Relaxed structures from a DFT study of HfF4 adsorbed on TiN(111), with a full layer of O in the places of the next N

They can include metastable forms and reference structures, such as a clean host or a free molecule. Learned potentials proposed many of the starting structures, and made any amorphous part.

A slab (F4HfN36O24Ti48), relaxed in r2SCAN+rVV10 with the first 48 atoms held:
113
Lattice="10.3475 0 0 -5.1737 8.9612 0 0 0 30" pbc="T T F"
O 1.725 0 5
O 6.898 0 5
O -0.862 1.494 5
O 4.311 1.494 5
O 1.725 2.987 5
O 6.898 2.987 5
O -0.862 4.481 5
O 4.311 4.481 5
O -3.449 5.974 5
O 1.725 5.974 5
O -0.862 7.468 5
O 4.311 7.468 5
Ti 3.449 0 5.95
Ti 8.623 0 5.95
Ti 0.862 1.494 5.95
Ti 6.036 1.494 5.95
Ti -1.725 2.987 5.95
Ti 3.449 2.987 5.95
Ti 0.862 4.481 5.95
Ti 6.036 4.481 5.95
Ti -1.725 5.974 5.95
Ti 3.449 5.974 5.95
Ti -4.311 7.468 5.95
Ti 0.862 7.468 5.95
N 0 0 7.17
N 5.174 0 7.17
N 2.587 1.494 7.17
N 7.761 1.494 7.17
N 0 2.987 7.17
N 5.174 2.987 7.17
N -2.587 4.481 7.17
N 2.587 4.481 7.17
N 0 5.974 7.17
N 5.174 5.974 7.17
N -2.587 7.468 7.17
N 2.587 7.468 7.17
Ti 1.725 0 8.389
Ti 6.898 0 8.389
Ti -0.862 1.494 8.389
Ti 4.311 1.494 8.389
Ti 1.725 2.987 8.389
Ti 6.898 2.987 8.389
Ti -0.862 4.481 8.389
Ti 4.311 4.481 8.389
Ti -3.449 5.974 8.389
Ti 1.725 5.974 8.389
Ti -0.862 7.468 8.389
Ti 4.311 7.468 8.389
N 8.619 0.009 9.607
N 0.856 1.489 9.617
N 6.041 1.497 9.616
N 3.452 2.986 9.617
N 8.62 2.984 9.617
N 0.873 4.494 9.598
N 6.045 4.467 9.598
N -1.721 5.973 9.617
N 3.45 5.981 9.613
N -4.314 7.473 9.613
N 0.87 7.471 9.615
N -1.738 8.96 9.599
Ti 5.136 0.005 10.774
Ti 2.572 1.477 10.818
Ti 0.02 3.025 10.772
Ti 5.196 2.992 10.849
Ti 2.587 4.503 10.835
Ti 7.749 4.466 10.843
Ti 5.196 5.938 10.775
Ti 0.028 5.981 10.821
Ti -2.6 7.48 10.836
Ti 7.782 1.463 10.894
Ti 2.623 7.51 10.876
Ti 5.122 8.956 10.87
N 1.734 0.005 12.048
N 6.838 0.005 12.013
N -0.832 1.548 12.014
N 1.719 5.971 12.05
N 4.341 7.422 12.005
N 4.306 1.488 12.067
N 1.726 3.003 12.054
N 6.904 2.981 12.07
N -0.852 4.483 12.062
N 4.322 4.478 12.064
N 6.899 5.966 12.064
N -0.874 7.475 12.058
Ti 0.821 1.506 13.197
Ti 8.633 2.947 13.247
Ti 3.45 6.012 13.173
Ti 0.884 7.513 13.197
Ti 6.008 7.495 13.174
Ti 6.08 1.471 13.252
Ti 6.072 4.44 13.286
Ti 3.469 0.017 13.378
Ti 3.465 2.995 13.355
Ti 0.861 4.479 13.382
Ti -1.725 5.984 13.362
O 2.591 1.495 14.214
O 0.013 2.987 14.235
O 5.153 2.987 14.228
O -2.572 4.503 14.226
O 2.588 4.478 14.228
O -0.004 5.967 14.216
O -2.59 7.466 14.224
O -0.001 8.949 14.237
O 0.004 0.012 14.305
O 2.58 7.474 14.303
O 7.771 1.48 14.428
O 5.143 6.031 14.428
Ti 3.483 8.91 14.924
Hf 5.123 6.082 16.499
F 3.953 8.091 16.535
F 6.066 4.462 16.692
F 3.538 5.566 17.383
F -3.988 7.208 17.372

A slab (F4HfN36O24Ti48), relaxed in r2SCAN+rVV10 with the first 48 atoms held:
113
Lattice="10.3475 0 0 -5.1737 8.9612 0 0 0 30" pbc="T T F"
O 1.725 0 5
O 6.898 0 5
O -0.862 1.494 5
O 4.311 1.494 5
O 1.725 2.987 5
O 6.898 2.987 5
O -0.862 4.481 5
O 4.311 4.481 5
O -3.449 5.974 5
O 1.725 5.974 5
O -0.862 7.468 5
O 4.311 7.468 5
Ti 3.449 0 5.95
Ti 8.623 0 5.95
Ti 0.862 1.494 5.95
Ti 6.036 1.494 5.95
Ti -1.725 2.987 5.95
Ti 3.449 2.987 5.95
Ti 0.862 4.481 5.95
Ti 6.036 4.481 5.95
Ti -1.725 5.974 5.95
Ti 3.449 5.974 5.95
Ti -4.311 7.468 5.95
Ti 0.862 7.468 5.95
N 0 0 7.17
N 5.174 0 7.17
N 2.587 1.494 7.17
N 7.761 1.494 7.17
N 0 2.987 7.17
N 5.174 2.987 7.17
N -2.587 4.481 7.17
N 2.587 4.481 7.17
N 0 5.974 7.17
N 5.174 5.974 7.17
N -2.587 7.468 7.17
N 2.587 7.468 7.17
Ti 1.725 0 8.389
Ti 6.898 0 8.389
Ti -0.862 1.494 8.389
Ti 4.311 1.494 8.389
Ti 1.725 2.987 8.389
Ti 6.898 2.987 8.389
Ti -0.862 4.481 8.389
Ti 4.311 4.481 8.389
Ti -3.449 5.974 8.389
Ti 1.725 5.974 8.389
Ti -0.862 7.468 8.389
Ti 4.311 7.468 8.389
N 8.617 0 9.602
N 0.856 1.489 9.604
N 6.044 1.493 9.613
N 3.454 2.992 9.618
N 8.62 2.983 9.615
N 0.868 4.505 9.598
N 6.048 4.466 9.608
N -1.724 5.976 9.623
N 3.449 5.981 9.618
N 0.864 7.473 9.62
N 6.031 7.465 9.613
N -1.738 8.958 9.597
Ti 5.122 0.013 10.795
Ti 2.57 1.476 10.809
Ti 0.023 3.029 10.761
Ti 5.188 2.974 10.847
Ti 2.577 4.502 10.834
Ti 7.769 4.451 10.841
Ti 5.194 5.934 10.788
Ti 0.019 5.986 10.849
Ti -2.609 7.485 10.838
Ti 7.795 1.457 10.88
Ti 2.61 7.513 10.878
Ti 5.123 8.955 10.859
N 6.83 0.011 12.01
N -0.864 1.539 11.991
N 1.726 3.004 12.028
N 4.355 7.419 12.012
N -3.439 8.948 12.037
N 4.298 1.494 12.07
N 6.903 2.991 12.072
N -0.848 4.475 12.072
N 4.331 4.489 12.066
N -3.444 5.971 12.077
N 1.735 5.987 12.07
N -0.867 7.473 12.078
Ti 0.803 1.483 13.049
Ti 6.09 1.474 13.247
Ti -1.697 2.944 13.243
Ti 3.459 6.045 13.25
Ti 0.934 7.528 13.247
Ti 3.504 0.007 13.315
Ti 3.492 3.025 13.286
Ti 0.881 4.512 13.34
Ti 5.983 7.518 13.252
Ti 6.045 4.517 13.382
Ti -1.722 6.018 13.389
O 5.18 0.013 14.243
O 5.171 2.993 14.22
O -2.572 4.485 14.227
O 2.585 4.466 14.216
O -0.002 5.967 14.227
O 5.178 5.99 14.243
O -2.596 7.474 14.224
O 2.487 1.519 14.346
O 0.099 2.911 14.32
O 2.662 7.552 14.282
O 0.073 0.073 14.444
O 7.751 1.477 14.371
Ti 8.604 0.065 15.167
Hf 1.155 1.708 15.954
F -0.757 1.43 16.446
F 2.807 8.514 16.727
F 1.843 0.263 16.949
F 1.721 3.22 16.912

A slab (F4HfN36O24Ti48), relaxed in rev-vdW-DF2 with the first 48 atoms held:
113
Lattice="10.362 0 0 -5.181 8.9737 0 0 0 30.042" pbc="T T F"
O 1.727 0 5.007
O 6.908 0 5.007
O -0.863 1.496 5.007
O 4.317 1.496 5.007
O 1.727 2.991 5.007
O 6.908 2.991 5.007
O -0.863 4.487 5.007
O 4.317 4.487 5.007
O -3.454 5.982 5.007
O 1.727 5.982 5.007
O -0.863 7.479 5.007
O 4.317 7.479 5.007
Ti 3.454 0 5.958
Ti 8.635 0 5.958
Ti 0.863 1.496 5.958
Ti 6.045 1.496 5.958
Ti -1.727 2.991 5.958
Ti 3.454 2.991 5.958
Ti 0.863 4.487 5.958
Ti 6.045 4.487 5.958
Ti -1.727 5.982 5.958
Ti 3.454 5.982 5.958
Ti -4.317 7.479 5.958
Ti 0.863 7.479 5.958
N 0 0 7.18
N 5.181 0 7.18
N 2.591 1.496 7.18
N 7.772 1.496 7.18
N 0 2.991 7.18
N 5.181 2.991 7.18
N -2.591 4.487 7.18
N 2.591 4.487 7.18
N 0 5.982 7.18
N 5.181 5.982 7.18
N -2.591 7.479 7.18
N 2.591 7.479 7.18
Ti 1.727 0 8.401
Ti 6.908 0 8.401
Ti -0.863 1.496 8.401
Ti 4.317 1.496 8.401
Ti 1.727 2.991 8.401
Ti 6.908 2.991 8.401
Ti -0.863 4.487 8.401
Ti 4.317 4.487 8.401
Ti -3.454 5.982 8.401
Ti 1.727 5.982 8.401
Ti -0.863 7.479 8.401
Ti 4.317 7.479 8.401
N 8.632 0.008 9.62
N 0.857 1.491 9.629
N 6.05 1.499 9.628
N 3.457 2.99 9.629
N 8.632 2.988 9.63
N 0.874 4.5 9.611
N 6.053 4.473 9.61
N -1.724 5.981 9.63
N 3.455 5.989 9.626
N -4.321 7.483 9.626
N 0.871 7.482 9.627
N -1.741 8.973 9.612
Ti 5.144 0.005 10.791
Ti 2.577 1.48 10.834
Ti 0.019 3.028 10.789
Ti 2.592 4.507 10.85
Ti 5.203 5.948 10.794
Ti 0.025 5.988 10.837
Ti 7.792 1.467 10.904
Ti 5.2 2.998 10.861
Ti 7.761 4.475 10.856
Ti -2.602 7.489 10.851
Ti 2.624 7.518 10.887
Ti 5.133 8.969 10.882
N 6.852 0.006 12.031
N -0.837 1.546 12.032
N 4.345 7.437 12.023
N 1.736 0.004 12.064
N 4.313 1.49 12.082
N 1.728 3.006 12.069
N 6.914 2.985 12.083
N -0.854 4.489 12.078
N 4.327 4.485 12.078
N 1.723 5.979 12.065
N 6.909 5.976 12.078
N -0.874 7.485 12.073
Ti 0.823 1.51 13.215
Ti 3.458 6.018 13.193
Ti 0.883 7.524 13.215
Ti 6.017 7.502 13.195
Ti 6.084 1.472 13.269
Ti 8.647 2.955 13.265
Ti 6.078 4.447 13.298
Ti 3.468 0.015 13.394
Ti 3.47 2.998 13.368
Ti 0.864 4.489 13.397
Ti -1.728 5.99 13.373
O 2.593 1.497 14.241
O -0.003 5.977 14.244
O -0.001 0.011 14.327
O 0.011 2.991 14.259
O 5.164 2.992 14.254
O -2.579 4.506 14.251
O 2.593 4.487 14.255
O -2.595 7.477 14.252
O 2.587 7.487 14.325
O 0 8.963 14.262
O 7.778 1.488 14.452
O 5.152 6.036 14.464
Ti 3.484 8.928 14.963
Hf 5.139 6.075 16.547
F 3.933 8.145 16.597
F 6.086 4.453 16.778
F 3.533 5.579 17.427
F -3.996 7.232 17.418

A slab (F4HfN36O24Ti48), relaxed in vdW-DF2 with the first 48 atoms held:
113
Lattice="10.6041 0 0 -5.3021 9.1834 0 0 0 30.744" pbc="T T F"
O 1.768 0 5.124
O 7.069 0 5.124
O -0.883 1.531 5.124
O 4.418 1.531 5.124
O 1.768 3.061 5.124
O 7.069 3.061 5.124
O -0.883 4.592 5.124
O 4.418 4.592 5.124
O -3.535 6.122 5.124
O 1.768 6.122 5.124
O -0.883 7.653 5.124
O 4.418 7.653 5.124
Ti 3.534 0 6.098
Ti 8.837 0 6.098
Ti 0.883 1.531 6.098
Ti 6.186 1.531 6.098
Ti -1.768 3.061 6.098
Ti 3.534 3.061 6.098
Ti 0.883 4.592 6.098
Ti 6.186 4.592 6.098
Ti -1.768 6.122 6.098
Ti 3.534 6.122 6.098
Ti -4.418 7.653 6.098
Ti 0.883 7.653 6.098
N 0 0 7.348
N 5.302 0 7.348
N 2.651 1.531 7.348
N 7.953 1.531 7.348
N 0 3.061 7.348
N 5.302 3.061 7.348
N -2.651 4.592 7.348
N 2.651 4.592 7.348
N 0 6.122 7.348
N 5.302 6.122 7.348
N -2.651 7.653 7.348
N 2.651 7.653 7.348
Ti 1.768 0 8.597
Ti 7.069 0 8.597
Ti -0.883 1.531 8.597
Ti 4.418 1.531 8.597
Ti 1.768 3.061 8.597
Ti 7.069 3.061 8.597
Ti -0.883 4.592 8.597
Ti 4.418 4.592 8.597
Ti -3.535 6.122 8.597
Ti 1.768 6.122 8.597
Ti -0.883 7.653 8.597
Ti 4.418 7.653 8.597
N 8.832 0.01 9.841
N 0.894 4.605 9.833
N 6.195 4.577 9.832
N -1.781 9.182 9.834
N 0.878 1.527 9.854
N 6.188 1.534 9.852
N 3.537 3.058 9.856
N 8.834 3.06 9.854
N -1.763 6.12 9.856
N 3.536 6.127 9.85
N -4.42 7.656 9.85
N 0.89 7.657 9.852
Ti 5.255 0.005 11.039
Ti 0.024 3.109 11.038
Ti 5.329 6.077 11.039
Ti 2.633 1.504 11.083
Ti 5.324 3.07 11.117
Ti 2.645 4.613 11.106
Ti 7.938 4.577 11.112
Ti 0.036 6.125 11.086
Ti -2.661 7.67 11.108
Ti 2.698 7.707 11.147
Ti 5.236 9.174 11.144
Ti 7.98 1.49 11.176
N 1.772 0.002 12.342
N 6.997 0.006 12.295
N -0.848 1.597 12.295
N 1.765 3.076 12.346
N 1.766 6.121 12.344
N 4.456 7.594 12.29
N -0.893 7.661 12.349
N 4.41 1.52 12.36
N 7.076 3.054 12.365
N -0.87 4.594 12.355
N 4.431 4.592 12.359
N 7.066 6.113 12.36
Ti 0.831 1.532 13.508
Ti 3.54 6.167 13.493
Ti 0.918 7.703 13.509
Ti 6.149 7.68 13.495
Ti 6.246 1.508 13.581
Ti 8.838 3.008 13.575
Ti 6.227 4.543 13.63
Ti 3.556 3.065 13.676
Ti -1.767 6.126 13.682
Ti 3.561 0.017 13.773
Ti 0.878 4.581 13.778
O 10.577 0.015 14.633
O 2.659 1.525 14.551
O 0.017 3.063 14.576
O 5.28 3.06 14.559
O -2.634 4.616 14.558
O 2.644 4.585 14.564
O 0.002 6.109 14.553
O -2.643 7.658 14.56
O 2.657 7.687 14.632
O -0.004 9.17 14.577
O 7.976 1.496 14.777
O 5.274 6.176 14.797
Ti 3.572 9.126 15.327
Hf 5.266 6.189 16.912
F 4.076 8.253 16.953
F 6.225 4.527 17.092
F 3.64 5.652 17.801
F -4.059 7.326 17.803

A slab (F4HfN36O24Ti48), relaxed in rev-vdW-DF2 with the first 48 atoms held:
113
Lattice="10.362 0 0 -5.181 8.9737 0 0 0 30.042" pbc="T T F"
O 1.727 0 5.007
O 6.908 0 5.007
O -0.863 1.496 5.007
O 4.317 1.496 5.007
O 1.727 2.991 5.007
O 6.908 2.991 5.007
O -0.863 4.487 5.007
O 4.317 4.487 5.007
O -3.454 5.982 5.007
O 1.727 5.982 5.007
O -0.863 7.479 5.007
O 4.317 7.479 5.007
Ti 3.454 0 5.958
Ti 8.635 0 5.958
Ti 0.863 1.496 5.958
Ti 6.045 1.496 5.958
Ti -1.727 2.991 5.958
Ti 3.454 2.991 5.958
Ti 0.863 4.487 5.958
Ti 6.045 4.487 5.958
Ti -1.727 5.982 5.958
Ti 3.454 5.982 5.958
Ti -4.317 7.479 5.958
Ti 0.863 7.479 5.958
N 0 0 7.18
N 5.181 0 7.18
N 2.591 1.496 7.18
N 7.772 1.496 7.18
N 0 2.991 7.18
N 5.181 2.991 7.18
N -2.591 4.487 7.18
N 2.591 4.487 7.18
N 0 5.982 7.18
N 5.181 5.982 7.18
N -2.591 7.479 7.18
N 2.591 7.479 7.18
Ti 1.727 0 8.401
Ti 6.908 0 8.401
Ti -0.863 1.496 8.401
Ti 4.317 1.496 8.401
Ti 1.727 2.991 8.401
Ti 6.908 2.991 8.401
Ti -0.863 4.487 8.401
Ti 4.317 4.487 8.401
Ti -3.454 5.982 8.401
Ti 1.727 5.982 8.401
Ti -0.863 7.479 8.401
Ti 4.317 7.479 8.401
N 8.63 0 9.616
N 0.858 1.491 9.617
N 6.053 1.496 9.626
N 3.459 2.996 9.63
N 8.633 2.987 9.628
N 0.87 4.511 9.611
N 6.056 4.472 9.62
N -1.726 5.984 9.635
N 3.454 5.99 9.63
N 0.865 7.483 9.632
N 6.04 7.476 9.626
N -1.741 8.971 9.609
Ti 5.131 0.013 10.81
Ti 2.577 1.48 10.826
Ti 0.022 3.031 10.78
Ti 2.583 4.506 10.848
Ti 5.201 5.944 10.804
Ti 7.803 1.462 10.892
Ti 5.195 2.98 10.86
Ti 7.781 4.461 10.856
Ti 0.016 5.993 10.863
Ti -2.609 7.494 10.853
Ti 2.613 7.52 10.887
Ti 5.134 8.968 10.87
N 6.845 0.01 12.027
N -0.866 1.536 12.01
N 1.729 3.007 12.044
N 4.358 7.434 12.029
N 4.307 1.497 12.084
N 6.914 2.996 12.088
N -0.851 4.481 12.089
N 4.336 4.496 12.08
N -3.449 5.981 12.092
N 1.737 5.995 12.083
N -0.867 7.483 12.092
N -3.445 8.961 12.053
Ti 0.806 1.486 13.075
Ti 3.502 0.005 13.327
Ti 6.091 1.475 13.264
Ti -1.697 2.947 13.262
Ti 3.494 3.029 13.3
Ti 3.466 6.051 13.266
Ti 0.929 7.539 13.262
Ti 5.994 7.523 13.269
Ti 0.883 4.518 13.351
Ti 6.053 4.518 13.396
Ti -1.723 6.022 13.406
O 5.177 2.997 14.248
O 2.591 4.476 14.241
O 5.187 0.011 14.267
O 0.098 2.917 14.344
O -2.575 4.489 14.255
O 0.001 5.976 14.253
O 5.184 5.999 14.267
O -2.599 7.485 14.251
O 2.665 7.564 14.3
O 2.493 1.522 14.374
O 7.761 1.477 14.395
O 0.072 0.071 14.472
Ti 8.618 0.061 15.198
Hf 1.172 1.718 16.001
F -0.75 1.451 16.495
F 2.829 8.506 16.772
F 1.872 0.271 17.008
F 1.745 3.243 16.957

A slab (F4HfN36O24Ti48), relaxed in vdW-DF2 with the first 48 atoms held:
113
Lattice="10.6041 0 0 -5.3021 9.1834 0 0 0 30.744" pbc="T T F"
O 1.768 0 5.124
O 7.069 0 5.124
O -0.883 1.531 5.124
O 4.418 1.531 5.124
O 1.768 3.061 5.124
O 7.069 3.061 5.124
O -0.883 4.592 5.124
O 4.418 4.592 5.124
O -3.535 6.122 5.124
O 1.768 6.122 5.124
O -0.883 7.653 5.124
O 4.418 7.653 5.124
Ti 3.534 0 6.098
Ti 8.837 0 6.098
Ti 0.883 1.531 6.098
Ti 6.186 1.531 6.098
Ti -1.768 3.061 6.098
Ti 3.534 3.061 6.098
Ti 0.883 4.592 6.098
Ti 6.186 4.592 6.098
Ti -1.768 6.122 6.098
Ti 3.534 6.122 6.098
Ti -4.418 7.653 6.098
Ti 0.883 7.653 6.098
N 0 0 7.348
N 5.302 0 7.348
N 2.651 1.531 7.348
N 7.953 1.531 7.348
N 0 3.061 7.348
N 5.302 3.061 7.348
N -2.651 4.592 7.348
N 2.651 4.592 7.348
N 0 6.122 7.348
N 5.302 6.122 7.348
N -2.651 7.653 7.348
N 2.651 7.653 7.348
Ti 1.768 0 8.597
Ti 7.069 0 8.597
Ti -0.883 1.531 8.597
Ti 4.418 1.531 8.597
Ti 1.768 3.061 8.597
Ti 7.069 3.061 8.597
Ti -0.883 4.592 8.597
Ti 4.418 4.592 8.597
Ti -3.535 6.122 8.597
Ti 1.768 6.122 8.597
Ti -0.883 7.653 8.597
Ti 4.418 7.653 8.597
N 0.878 1.525 9.837
N 6.192 1.528 9.85
N 0.889 4.619 9.832
N 6.198 4.575 9.845
N -1.782 9.179 9.832
N 3.527 9.181 9.834
N 3.54 3.065 9.857
N 8.834 3.057 9.852
N -1.768 6.124 9.864
N 3.535 6.127 9.855
N 6.18 7.646 9.85
N 0.882 7.658 9.858
Ti 0.028 3.112 11.02
Ti 5.237 0.012 11.066
Ti 2.628 1.506 11.066
Ti 5.322 3.044 11.116
Ti 2.633 4.612 11.104
Ti 7.96 4.551 11.111
Ti 0.02 6.132 11.123
Ti 5.323 6.066 11.058
Ti -2.681 7.674 11.109
Ti 5.234 9.167 11.13
Ti 7.997 1.478 11.157
Ti 2.678 7.706 11.15
N 6.991 0.014 12.296
N -0.876 1.586 12.274
N 1.767 3.076 12.315
N 4.467 7.596 12.297
N -3.532 9.174 12.329
N 4.399 1.53 12.368
N 7.08 3.06 12.365
N -0.862 4.581 12.364
N 4.441 4.598 12.358
N 1.777 6.137 12.366
N 7.073 6.113 12.372
N -0.892 7.664 12.376
Ti 0.821 1.523 13.352
Ti 6.268 1.515 13.576
Ti -1.737 3.017 13.564
Ti 3.59 3.103 13.605
Ti 3.535 6.213 13.572
Ti 0.971 7.719 13.566
Ti 6.116 7.727 13.583
Ti 3.617 0.017 13.681
Ti 0.895 4.629 13.717
Ti -1.772 6.193 13.716
Ti 6.199 4.65 13.77
O 2.646 4.579 14.543
O 5.31 0.021 14.586
O 5.309 3.079 14.552
O -2.639 4.6 14.563
O -0.005 6.108 14.566
O 5.308 6.139 14.585
O -2.665 7.67 14.558
O 2.739 7.754 14.629
O 7.957 1.501 14.721
O 2.547 1.555 14.692
O 0.119 2.987 14.659
O 0.058 0.069 14.788
Ti 8.819 0.063 15.549
Hf 1.214 1.754 16.352
F -0.731 1.471 16.865
F 2.893 8.731 17.152
F 1.795 3.312 17.308
F 1.951 0.299 17.375
